Relaxed crystal structures

SrY8Si9 (Cmcm), relaxed in LDA:
{"group": "Cmcm", "cell": {"a": 4.232, "b": 94.728, "c": 3.788}, "sites": [["Sr", "4c", 0, 0.7369, 0.25], ["Y", "4c", 0, 0.5153, 0.25], ["Y", "4c", 0, 0.9607, 0.25], ["Y", "4c", 0, 0.07, 0.25], ["Y", "4c", 0, 0.406, 0.25], ["Y", "4c", 0, 0.6246, 0.25], ["Y", "4c", 0, 0.8513, 0.25], ["Y", "4c", 0, 0.1793, 0.25], ["Y", "4c", 0, 0.2966, 0.25], ["Si", "4c", 0, 0.9916, 0.25], ["Si", "4c", 0, 0.5463, 0.25], ["Si", "4c", 0, 0.437, 0.25], ["Si", "4c", 0, 0.101, 0.25], ["Si", "4c", 0, 0.8823, 0.25], ["Si", "4c", 0, 0.6556, 0.25], ["Si", "4c", 0, 0.3276, 0.25], ["Si", "4c", 0, 0.21, 0.25], ["Si", "4c", 0, 0.7741, 0.25]]}
